Relaxed structures from a DFT study of these cases:
- an O vacancy with added N near the interface of amorphous Al2O3 on amorphous InGa3Zn2O8
- an O vacancy near the interface of amorphous Al2O3 on amorphous InGa3Zn2O8

They can include metastable forms and reference structures, such as a clean host or a free molecule. Learned potentials proposed many of the starting structures, and made any amorphous part.

A periodic cell (Al52Ga30In10NO157Zn20, charge -1), relaxed in HSE06:
270
Lattice="11 0 0 0 11 0 0 0 25.3497" pbc="T T T"
Ga 8.375 3.944 0.226
O 7.864 9.354 0.227
O 0.276 9.901 0.28
In 2.536 3.896 0.395
Zn 7.528 0.297 0.695
Zn 3.589 0.681 0.669
O 5.627 7.195 0.741
Ga 5.543 5.241 0.946
Ga 9.581 9.079 0.926
Ga 3.436 7.335 0.985
O 3.686 5.468 1.114
O 5.787 3.179 1.198
O 8.946 5.495 1.154
In 10.975 6.19 1.232
O 1.51 7.717 1.175
O 8.978 2.862 1.603
O 0.333 0.994 1.735
O 2.967 2.306 1.67
Zn 10.929 2.883 1.656
O 3.278 10.126 1.749
Zn 1.435 9.695 1.89
O 8.975 10.536 2.144
O 6.28 0.348 2.192
O 0.732 4.488 2.345
O 9.875 7.796 2.327
Ga 6.043 2.093 2.617
O 5.98 5.508 2.789
Zn 8.304 6.404 2.788
O 3.922 7.82 2.754
Ga 10.281 0.386 3.134
O 7.249 7.993 3.126
Zn 8.684 3.65 3.298
Ga 5.606 7.289 3.312
Ga 2.824 2.026 3.455
Ga 3.843 9.882 3.462
In 7.284 10.004 3.475
O 0.371 9.843 3.592
O 4.652 2.538 3.861
Zn 4.775 4.575 3.921
O 0.955 6.741 3.893
O 7.272 2.427 3.951
Ga 10.709 8.084 3.962
O 2.857 0.364 4.135
Ga 1.26 4.83 4.079
O 9.99 1.834 4.284
O 8.676 5.221 4.319
Zn 2.808 7.145 4.317
O 5.415 9.76 4.387
O 1.756 2.965 4.568
O 3.099 5.213 4.664
O 2.958 8.931 5.024
O 8.617 10.664 4.956
O 5.117 7.221 5.143
Zn 1.594 10.346 5.125
Ga 8.294 1.502 5.233
Ga 5.476 2.445 5.571
O 5.896 4.254 5.63
O 10.006 8.007 5.622
O 0.514 4.7 5.816
Zn 10.686 2.912 5.871
Ga 4.62 8.858 5.976
O 6.634 1.148 6.14
In 7.793 4.968 6.232
Zn 4.789 5.871 6.423
O 8.748 2.841 6.511
In 2.425 3.862 6.524
Zn 10.739 6.338 6.598
O 4.036 2.447 6.736
In 9.096 9.552 6.71
O 0.562 10.29 6.696
O 4.544 10.445 6.996
O 7.073 9.161 7.228
O 0.946 2.465 7.435
Ga 6.311 10.813 7.432
O 9.186 5.702 7.477
O 1.335 7.072 7.454
O 3.602 5.099 7.731
O 6.289 6.022 7.659
Zn 1.469 0.586 7.799
O 4.215 8.054 7.793
Ga 0.852 8.753 7.787
O 8.83 0.238 8.094
Ga 4.435 1.925 8.447
In 8.031 2.213 8.51
O 10.104 8.81 8.452
O 6.115 1.182 8.723
Zn 2.853 6.699 8.726
Ga 3.859 9.794 8.672
In 6.16 7.828 8.802
O 3.146 0.739 8.883
O 2.029 9.543 8.905
O 7.113 4 9.041
Ga 5.438 4.84 8.953
Ga 0.355 2.748 9.205
Zn 8.779 5.133 9.263
O 9.641 3.218 9.538
O 4.47 3.31 9.643
O 5.491 9.737 9.623
O 0.254 0.874 9.677
O 1.576 3.975 9.808
Ga 9.583 10.957 9.801
Ga 9.499 7.906 9.927
O 4.833 6.29 9.981
O 7.78 7.299 9.956
Zn 1.938 0.057 10.386
O 10.072 6.237 10.372
Zn 6.278 0.291 10.636
O 8.218 1.032 10.564
O 2.048 6.95 10.624
Ga 3.038 3.352 10.791
O 9.805 9.485 10.967
In 0.736 5.409 11.235
O 2.988 9.798 11.355
O 2.426 1.753 11.486
In 9.174 2.608 11.698
Ga 4.433 6.318 11.801
Zn 7.852 6.311 11.754
Ga 2.188 8.281 11.928
O 3.426 4.678 12.011
O 5.32 1.089 12.129
O 0.022 3.554 12.071
O 8.242 4.461 12.117
O 6.078 6.862 12.416
Zn 3.717 0.135 12.569
O 10.308 1.094 12.809
Ga 1.086 1.555 12.795
Ga 9.847 9.11 12.828
O 8.483 7.873 12.903
O 3.49 7.454 12.977
O 0.613 8.332 13.025
O 0.63 5.672 13.337
O 1.981 0.07 13.507
Ga 6.118 2.074 13.471
O 8.011 2.117 13.569
Ga 6.736 8.202 13.563
Zn 3.963 4.018 13.731
N 5.928 3.895 13.85
Al 7.893 4.104 13.819
O 6.524 9.986 13.761
Al 0.172 4.066 13.859
O 1.42 2.81 14.037
Al 0.658 7.079 14.344
O 9.706 10.066 14.386
Ga 9.432 0.992 14.561
O 9.567 3.93 14.58
O 7.641 5.632 14.785
Al 3.744 7.468 14.83
O 4.086 5.671 14.959
O 5.758 7.469 15.047
O 5.527 1.358 15.139
Al 5.864 5.416 15.103
O 3.359 9.284 15.086
Al 2.005 10.47 15.139
O 2.063 6.853 15.328
Al 6.488 10.834 15.276
O 10.275 7.315 15.383
O 3.285 3.413 15.579
Al 1.539 2.521 15.827
O 8.077 0.406 15.88
O 10.581 1.898 15.891
O 0.841 4.296 15.872
Al 2.534 5.146 15.865
Al 8.677 6.57 15.922
Al 9.918 9.043 15.878
O 2.318 0.939 16.049
O 0.66 9.68 16.036
O 8.229 8.346 16.059
Al 4.854 2.744 16.162
Al 9.879 3.572 16.38
O 5.829 4.205 16.546
O 5.75 9.774 16.461
Al 6.53 8.134 16.701
Al 4.088 9.369 16.71
O 8.153 2.917 16.953
O 9.137 5.174 16.963
O 4.152 7.662 17.028
O 7.019 6.408 17.172
Al 7.383 4.513 17.341
Al 8.05 1.246 17.446
O 2.643 5.314 17.612
O 2.947 10.197 17.647
O 4.409 1.958 17.654
O 1.648 2.569 17.774
Al 1.18 9.629 17.764
Al 2.787 1.033 17.898
Al 2.96 6.982 18.135
O 10.445 3.478 18.208
O 1.502 7.969 18.233
O 10.3 9.133 18.166
O 6.633 0.629 18.313
Al 1.288 4.337 18.356
O 6.886 8.551 18.437
O 9.447 0.836 18.472
Al 0.029 1.809 18.52
O 0.987 0.219 18.59
O 0.243 5.739 18.663
Al 9.568 5.066 18.943
Al 7.384 6.888 18.921
Al 10.864 7.46 18.968
O 7.628 4.779 19.094
O 9.12 6.888 19.102
Al 5.24 1.575 19.195
Al 6.472 10.079 19.338
Al 9.55 10.274 19.347
O 3.506 0.948 19.658
O 4.829 9.376 19.676
O 3.573 6.803 19.766
O 6.053 2.934 20.129
O 2.009 4.235 20.073
O 6.084 6.462 20.073
O 0.579 1.909 20.244
O 8.046 10.058 20.209
Al 1.077 0.165 20.474
Al 6.283 4.723 20.49
O 5.827 0.491 20.616
Al 5.014 7.84 20.627
O 2.201 9.763 20.61
O 9.878 4.71 20.682
O 0.283 7.537 20.693
Al 3.877 10.495 20.668
Al 3.047 5.502 20.81
O 10.517 10.367 20.787
Al 1.41 3.037 21.243
O 4.476 4.626 21.403
Al 6.663 1.848 21.465
Al 0.133 5.849 21.505
Al 1.827 8.16 21.532
O 6.338 8.566 21.652
O 1.889 6.25 21.904
O 3.685 8.183 21.882
Al 7.696 9.564 21.876
O 8.34 2.349 21.983
O 7.284 4.888 22.032
Al 8.971 4.223 22.146
O 1.1 0.417 22.276
O 2.788 2.451 22.255
O 0.507 3.973 22.394
O 4.013 10.936 22.479
Al 4.234 3.397 22.65
Al 10.718 10.187 22.587
O 9.189 9.061 22.71
O 5.719 2.456 22.846
O 9.89 6.047 22.764
O 7.202 0.083 22.855
Al 2.576 0.826 23.037
O 0.911 8.842 23.041
Al 6.661 5.772 23.44
Al 8.515 1.341 23.456
O 5.095 6.406 23.482
Al 9.336 7.482 23.539
Al 4.301 7.924 23.48
Al 5.473 10.808 23.514
O 10.028 0.477 23.873
O 9.326 3.798 23.948
O 7.67 7.109 24.038
Al 0.092 3.975 24.061
O 5.458 9.155 24.159
O 4.118 3.485 24.413
O 2.968 8.032 24.637
O 2.153 0.559 24.692
Al 5.772 2.59 24.764
O 6.702 4.589 24.834
Al 1.132 8.4 24.778
O 5.175 0.862 24.898
O 7.587 1.899 24.864
O 0.976 5.151 25.014
O 10.346 7.711 24.985
O 0.56 2.599 25.069
Al 6.653 8.185 25.054
Al 0.44 0.757 25.215

A periodic cell (Al52Ga30In10NO157Zn20, charge -1), relaxed in HSE06:
270
Lattice="11 0 0 0 11 0 0 0 25.3497" pbc="T T T"
Ga 8.375 3.914 0.226
O 7.867 9.355 0.223
O 0.273 9.892 0.261
In 2.536 3.893 0.385
Zn 7.524 0.299 0.692
Zn 3.595 0.692 0.665
O 5.659 7.18 0.764
Ga 5.551 5.238 0.949
Ga 9.579 9.077 0.922
Ga 3.393 7.315 1.006
O 3.688 5.459 1.119
O 5.778 3.182 1.198
O 8.927 5.473 1.17
In 10.953 6.178 1.242
O 1.486 7.709 1.19
O 8.99 2.846 1.608
O 0.337 0.981 1.724
O 2.963 2.315 1.67
Zn 10.941 2.873 1.657
O 3.269 10.135 1.737
Zn 1.424 9.719 1.877
O 8.968 10.536 2.136
O 6.279 0.359 2.192
O 9.859 7.791 2.324
O 0.714 4.486 2.361
Ga 6.041 2.102 2.619
O 3.907 7.821 2.744
O 5.979 5.503 2.795
Zn 8.293 6.405 2.802
Ga 10.269 0.39 3.122
O 7.241 7.999 3.135
Zn 8.695 3.67 3.287
Ga 5.597 7.291 3.279
Ga 3.826 9.897 3.449
Ga 2.818 2.041 3.454
In 7.273 10.009 3.471
O 0.358 9.847 3.577
O 4.646 2.546 3.865
O 7.272 2.455 3.94
Zn 4.76 4.58 3.912
O 0.945 6.742 3.901
Ga 10.702 8.089 3.951
O 2.843 0.378 4.124
Ga 1.246 4.835 4.09
O 9.993 1.841 4.271
O 8.68 5.226 4.335
Zn 2.8 7.15 4.316
O 5.396 9.781 4.373
O 1.75 2.97 4.576
O 3.091 5.215 4.674
O 8.607 10.688 4.94
O 2.929 8.948 4.996
O 5.083 7.239 5.112
Zn 1.572 10.372 5.108
Ga 8.288 1.525 5.212
Ga 5.463 2.465 5.578
O 5.89 4.271 5.629
O 9.981 8.014 5.602
O 0.502 4.7 5.828
Zn 10.69 2.9 5.863
Ga 4.588 8.877 5.945
O 6.628 1.171 6.128
In 7.789 4.964 6.249
Zn 4.783 5.881 6.382
O 8.75 2.845 6.503
In 2.413 3.857 6.531
Zn 10.71 6.349 6.57
In 9.093 9.583 6.689
O 0.52 10.299 6.662
O 4.037 2.466 6.757
O 4.501 10.472 6.959
O 7.054 9.196 7.176
O 0.935 2.458 7.434
O 1.333 7.072 7.404
Ga 6.265 10.829 7.393
O 9.168 5.74 7.5
O 6.274 6.073 7.632
O 3.62 5.102 7.722
O 4.169 8.08 7.747
Ga 0.846 8.752 7.733
Zn 1.433 0.566 7.818
O 8.851 0.235 8.115
O 10.1 8.767 8.387
Ga 4.434 1.949 8.473
In 8.013 2.194 8.497
Ga 3.818 9.829 8.638
O 6.104 1.178 8.711
Zn 2.853 6.723 8.669
In 6.128 7.872 8.726
O 1.988 9.601 8.847
O 3.139 0.768 8.899
O 7.064 4.003 8.912
Ga 5.393 4.868 8.899
Ga 0.307 2.744 9.195
Zn 8.782 5.041 9.241
O 9.596 3.212 9.516
O 5.452 9.738 9.557
O 0.256 0.887 9.671
O 4.449 3.338 9.669
Ga 9.586 0.008 9.835
O 1.524 3.981 9.789
O 4.799 6.326 9.945
Ga 9.459 7.946 9.858
O 7.694 7.548 10.008
Zn 1.947 0.123 10.414
O 9.913 6.262 10.423
O 1.962 6.986 10.519
Zn 6.295 0.216 10.594
O 8.205 1.043 10.575
Ga 2.99 3.361 10.784
O 9.842 9.492 10.941
In 0.681 5.447 11.138
O 2.977 9.798 11.303
O 2.392 1.789 11.518
Zn 7.88 6.444 11.627
Ga 4.428 6.199 11.755
Ga 2.228 8.256 11.838
In 9.038 2.597 11.854
O 10.843 3.654 12.01
O 8.026 4.442 12.043
O 3.273 4.709 11.998
O 5.369 0.863 12.127
O 6.084 6.146 12.492
Zn 3.779 10.992 12.606
O 10.409 1.094 12.825
Ga 9.941 9.115 12.779
Ga 1.164 1.536 12.904
O 3.585 7.457 12.874
O 8.557 7.833 12.93
O 0.692 8.354 12.98
O 0.711 5.717 13.248
Al 6.816 4.719 13.282
O 2.069 0.059 13.549
Ga 6.204 1.802 13.492
O 8.062 1.784 13.567
Zn 3.811 4.004 13.731
Al 0.131 4.135 13.684
N 5.625 3.506 13.84
O 6.691 10.056 13.912
O 1.385 2.95 14.047
Ga 7.266 8.38 14.141
Al 0.752 7.104 14.281
O 9.744 9.992 14.368
Ga 9.438 0.906 14.556
O 7.434 5.618 14.748
Al 3.824 7.491 14.715
O 9.783 4.367 14.756
O 4.223 5.728 15.057
O 5.785 7.617 15.098
O 3.431 9.272 15.064
O 5.578 1.257 15.219
Al 2.065 10.461 15.19
O 2.146 6.844 15.259
O 10.291 7.242 15.266
Al 9.082 5.898 15.373
Al 6.583 10.845 15.449
O 3.28 3.462 15.614
Al 5.876 5.818 15.739
O 10.575 1.969 15.795
Al 1.552 2.596 15.863
O 8.164 8.411 15.889
Al 9.92 8.965 15.9
O 8.205 0.321 16.011
O 2.295 0.991 16.015
Al 4.93 2.772 16.012
Al 2.649 5.193 15.955
O 0.688 9.619 16.007
O 0.976 4.325 16.234
Al 9.89 3.532 16.448
O 5.864 4.189 16.598
O 5.792 9.795 16.605
Al 4.131 9.345 16.712
Al 6.629 8.204 16.821
O 8.184 2.865 16.995
O 9.037 5.16 16.987
O 4.192 7.678 17.124
O 6.747 6.419 17.245
Al 7.4 4.413 17.41
Al 8.118 1.217 17.521
O 2.933 10.221 17.539
O 4.463 1.984 17.572
O 2.76 5.377 17.696
Al 1.185 9.627 17.743
Al 2.854 1.068 17.843
O 1.662 2.513 17.84
O 10.253 9.092 18.086
O 10.426 3.446 18.245
Al 1.292 4.368 18.208
Al 2.994 7.038 18.217
O 6.678 0.631 18.349
O 1.506 7.988 18.255
O 9.5 0.832 18.54
O 7.039 8.566 18.51
O 0.969 0.16 18.623
Al 0.078 1.799 18.598
O 0.219 5.743 18.578
Al 9.585 5.062 18.975
Al 7.38 6.84 18.96
Al 10.86 7.436 18.963
Al 5.265 1.59 19.136
O 7.622 4.792 19.128
O 9.117 6.861 19.157
Al 9.581 10.241 19.349
Al 6.513 10.087 19.39
O 3.56 0.936 19.587
O 4.87 9.363 19.675
O 3.559 6.856 19.855
O 6.061 2.934 20.118
O 1.967 4.273 20.051
O 6.075 6.466 20.119
O 0.605 1.863 20.303
O 8.085 10.115 20.26
Al 1.099 0.11 20.489
Al 6.252 4.72 20.521
O 5.821 0.489 20.62
O 2.268 9.758 20.617
O 9.906 4.687 20.697
O 0.336 7.484 20.678
Al 5.024 7.853 20.679
Al 3.938 10.524 20.656
Al 3.035 5.494 20.814
O 10.564 10.268 20.784
Al 1.424 3.057 21.223
O 4.469 4.609 21.396
Al 6.66 1.848 21.458
Al 0.173 5.821 21.536
Al 1.872 8.14 21.537
O 6.362 8.592 21.667
O 3.712 8.204 21.935
Al 7.722 9.578 21.906
O 8.338 2.347 21.979
O 7.283 4.883 22.041
O 1.922 6.24 21.958
Al 8.968 4.219 22.147
O 2.79 2.431 22.231
O 1.109 0.357 22.296
O 0.547 3.983 22.407
O 4.035 10.949 22.482
Al 4.227 3.38 22.644
Al 10.735 10.149 22.596
O 9.204 9.049 22.734
O 5.724 2.461 22.841
O 9.901 6.032 22.77
O 7.21 0.084 22.88
Al 2.581 0.811 23.032
O 0.919 8.799 23.044
Al 8.522 1.348 23.457
Al 6.666 5.762 23.453
O 5.101 6.395 23.503
Al 9.343 7.463 23.545
Al 4.303 7.911 23.524
Al 5.482 10.796 23.527
O 10.031 0.478 23.871
O 9.333 3.785 23.944
O 7.677 7.098 24.044
Al 0.097 3.977 24.063
O 5.46 9.147 24.186
O 4.111 3.474 24.405
O 2.161 0.568 24.691
O 2.962 8.017 24.665
Al 5.776 2.596 24.76
O 6.703 4.571 24.833
Al 1.125 8.377 24.783
O 5.19 0.864 24.905
O 7.595 1.914 24.868
O 0.97 5.152 25.027
O 10.341 7.694 24.995
O 0.566 2.6 25.068
Al 6.664 8.175 25.065
Al 0.441 0.754 25.2

A periodic cell (Al52Ga30In10O158Zn20), relaxed in r2SCAN:
270
Lattice="11 0 0 0 11 0 0 0 25.3497" pbc="T T T"
Ga 8.332 3.901 0.22
O 7.835 9.374 0.172
O 0.299 9.879 0.232
In 2.545 3.867 0.405
O 5.577 7.14 0.602
Zn 7.5 0.324 0.669
Zn 3.64 0.619 0.692
Ga 9.57 9.089 0.867
Ga 5.54 5.211 1.014
Ga 3.455 7.312 1.032
O 3.681 5.435 1.144
O 8.948 5.453 1.06
O 5.828 3.194 1.179
O 1.517 7.702 1.191
In 10.991 6.174 1.262
O 9.057 2.759 1.471
Zn 10.998 2.831 1.599
O 0.41 0.955 1.691
O 3.039 2.252 1.662
O 3.331 10.014 1.71
Zn 1.461 9.666 1.855
O 8.965 10.545 2.068
O 6.26 0.384 2.215
O 0.792 4.421 2.274
O 9.82 7.795 2.255
Ga 6.019 2.146 2.654
Zn 8.244 6.374 2.655
O 3.945 7.729 2.832
O 5.979 5.519 2.859
Ga 10.286 0.368 3.057
O 7.233 7.955 3.082
Zn 8.877 3.561 3.179
Ga 3.875 9.77 3.446
In 7.28 9.977 3.442
Ga 2.835 2.003 3.452
O 0.362 9.817 3.521
Ga 5.621 7.288 3.554
O 0.845 6.679 3.794
O 4.63 2.609 3.908
O 7.321 2.567 3.884
Ga 10.635 8.065 3.9
O 2.978 0.319 4.115
Zn 4.744 4.667 4.054
Ga 1.163 4.761 4.053
O 8.853 5.201 4.109
O 9.975 1.85 4.155
Zn 2.678 7.075 4.341
O 5.431 9.53 4.405
O 1.687 2.874 4.562
O 2.981 5.173 4.653
O 8.63 10.68 4.905
O 2.937 8.841 5.024
Zn 1.595 10.309 4.981
Ga 8.245 1.504 5.11
O 5.185 7.038 5.374
O 9.999 8.086 5.586
Ga 5.341 2.464 5.654
Zn 10.815 2.694 5.785
O 5.891 4.244 5.791
O 0.369 4.648 5.778
O 6.522 1.095 5.939
In 7.965 4.778 5.935
Ga 4.548 8.706 6.043
O 8.77 2.767 6.432
In 2.322 3.984 6.546
Zn 10.666 6.376 6.519
In 9.077 9.617 6.713
O 0.885 10.507 6.694
O 3.894 2.347 6.843
Zn 4.947 5.741 6.846
O 4.375 10.392 6.996
O 1.318 7.163 7.188
O 7.034 9.229 7.178
Zn 2.288 0.773 7.252
Ga 6.163 10.847 7.267
O 1.051 2.354 7.368
O 9.021 5.79 7.357
Ga 0.929 8.877 7.59
O 3.396 5.159 7.789
O 4.304 7.97 7.884
O 9.043 0.248 8.156
O 6.221 5.872 8.309
O 10.216 8.822 8.348
In 8.132 2.159 8.431
O 6.161 1.194 8.616
Ga 4.495 2.017 8.598
Zn 2.67 6.774 8.583
In 6.349 7.91 8.777
Ga 3.907 9.711 8.769
O 2.113 9.322 8.91
O 3.225 0.749 9.046
Ga 0.51 2.534 9.144
Zn 9.046 5.011 9.097
O 9.822 3.14 9.353
O 5.535 9.69 9.647
O 7.493 3.795 9.712
O 4.651 3.389 9.825
O 1.661 3.841 9.763
Ga 5.954 4.786 9.76
Ga 9.696 7.911 9.834
Ga 9.644 10.986 9.917
O 7.914 7.636 10.083
O 0.296 0.931 10.166
O 10.217 6.196 10.164
Zn 1.78 10.754 10.199
O 2.13 6.893 10.526
Zn 6.349 0.206 10.55
O 8.201 0.994 10.603
Ga 3.103 3.381 10.799
O 10.018 9.454 10.97
In 0.839 5.347 11.121
O 5.735 6.031 11.142
O 2.951 9.744 11.326
In 8.901 2.825 11.488
Zn 7.737 6.543 11.685
O 2.606 1.96 11.858
O 10.939 3.469 11.932
Ga 2.335 8.14 11.862
O 5.309 0.741 12.082
O 3.074 4.684 12.137
O 8.377 4.808 12.204
Zn 3.524 0.185 12.436
Ga 4.507 5.801 12.476
Ga 0.874 1.605 12.623
Ga 9.943 9.099 12.796
O 10.084 1.229 12.909
O 3.68 7.406 13.002
O 8.303 8.08 12.963
O 0.692 8.291 12.982
O 5.112 3.23 13.137
O 0.552 5.66 13.271
O 1.754 0.121 13.437
Ga 6.151 1.514 13.493
O 7.731 2.459 13.481
O 5.789 4.499 13.513
Zn 3.171 3.254 13.583
Al 10.991 4.064 13.614
Al 7.878 4.243 13.781
O 1.245 2.863 14.058
Ga 7.167 8.844 14.198
O 6.682 10.585 14.225
Al 0.63 7.068 14.285
O 9.696 9.997 14.394
Ga 9.579 0.93 14.65
O 9.552 4.084 14.58
O 7.5 5.684 14.795
Al 3.727 7.592 14.832
O 5.754 7.737 14.986
O 4.13 5.819 15.083
O 3.317 9.389 15.086
Al 1.947 10.573 15.072
O 5.469 1.558 15.287
O 2.036 6.895 15.271
O 10.239 7.394 15.329
Al 5.821 5.735 15.493
O 3.177 3.478 15.605
Al 8.685 6.624 15.77
Al 6.521 0.258 15.938
Al 1.427 2.553 15.9
Al 2.547 5.226 15.861
O 8.341 0.468 15.987
O 2.312 1.009 16.03
O 10.595 1.982 15.951
O 8.081 8.38 15.964
Al 9.945 9.106 15.981
O 0.66 9.755 16.017
O 0.823 4.356 16.134
Al 4.679 2.791 16.297
Al 9.952 3.762 16.351
O 5.804 4.158 16.479
O 5.693 9.883 16.648
Al 4.012 9.507 16.725
O 8.248 3.101 16.764
Al 6.331 8.192 16.818
O 9.071 5.354 16.93
O 4.157 7.785 17.044
O 6.706 6.398 17.096
Al 7.373 4.547 17.272
Al 8.311 1.513 17.396
O 2.684 5.403 17.607
O 6.666 1.073 17.725
Al 1.141 9.693 17.747
O 2.882 10.278 17.707
O 1.578 2.59 17.836
O 4.257 2.009 17.851
Al 2.65 1.073 18.047
O 10.178 9.186 18.022
Al 2.93 7.07 18.15
O 10.354 3.558 18.207
Al 1.246 4.422 18.233
O 1.438 8.026 18.205
O 0.817 0.251 18.536
O 6.821 8.473 18.503
O 9.404 1.002 18.615
Al 10.977 1.918 18.612
O 0.197 5.811 18.573
Al 9.545 5.129 18.92
Al 5.581 1.672 18.983
O 7.577 4.845 19.015
Al 7.303 6.804 18.954
Al 10.805 7.488 18.971
O 9.046 6.934 19.088
Al 9.56 10.37 19.322
O 4.628 9.267 19.646
Al 6.363 9.727 19.718
O 3.5 6.786 19.778
O 2.931 0.837 19.881
O 1.925 4.249 20.011
O 6.213 2.894 20.116
O 6.004 6.411 20.112
O 5.832 0.458 20.247
O 8.063 10.123 20.161
O 0.451 1.931 20.309
Al 1.149 0.201 20.43
Al 6.227 4.67 20.529
O 9.841 4.746 20.635
Al 4.873 7.748 20.645
O 2.035 9.583 20.554
Al 3.647 10.369 20.626
O 0.204 7.462 20.703
Al 2.997 5.443 20.776
O 10.534 10.375 20.755
Al 1.401 3.031 21.208
O 4.442 4.534 21.302
O 6.369 8.714 21.315
Al 6.714 1.674 21.49
Al 0.113 5.79 21.525
Al 1.753 8.094 21.546
O 8.379 2.353 21.931
O 1.878 6.215 21.905
O 3.639 8.205 21.907
Al 7.762 9.629 21.86
O 7.282 4.871 22.011
Al 8.957 4.206 22.075
O 1.149 0.366 22.253
O 2.748 2.484 22.274
O 0.479 3.989 22.346
O 4.016 10.934 22.373
O 7.028 0.105 22.62
Al 4.228 3.373 22.628
Al 10.75 10.197 22.552
O 9.195 9.066 22.713
O 5.703 2.423 22.775
O 9.852 5.951 22.81
Al 2.606 0.833 23.009
O 0.882 8.794 23.037
O 5.094 6.386 23.228
Al 6.654 5.755 23.418
Al 9.337 7.455 23.526
Al 4.257 7.861 23.492
Al 5.437 10.787 23.455
Al 8.824 1.756 23.552
O 10.099 0.546 23.864
O 9.362 3.579 23.9
Al 0.137 3.98 24.037
O 7.642 7.13 23.963
O 5.472 9.105 24.03
O 4.143 3.482 24.392
O 2.956 7.969 24.649
O 2.229 0.515 24.67
Al 5.771 2.573 24.723
O 7.571 1.906 24.807
O 6.707 4.579 24.787
Al 1.128 8.356 24.775
O 5.191 0.827 24.864
O 0.666 2.592 25.01
O 0.978 5.175 24.984
O 10.336 7.686 24.969
Al 6.643 8.19 25.02
Al 0.518 0.726 25.185
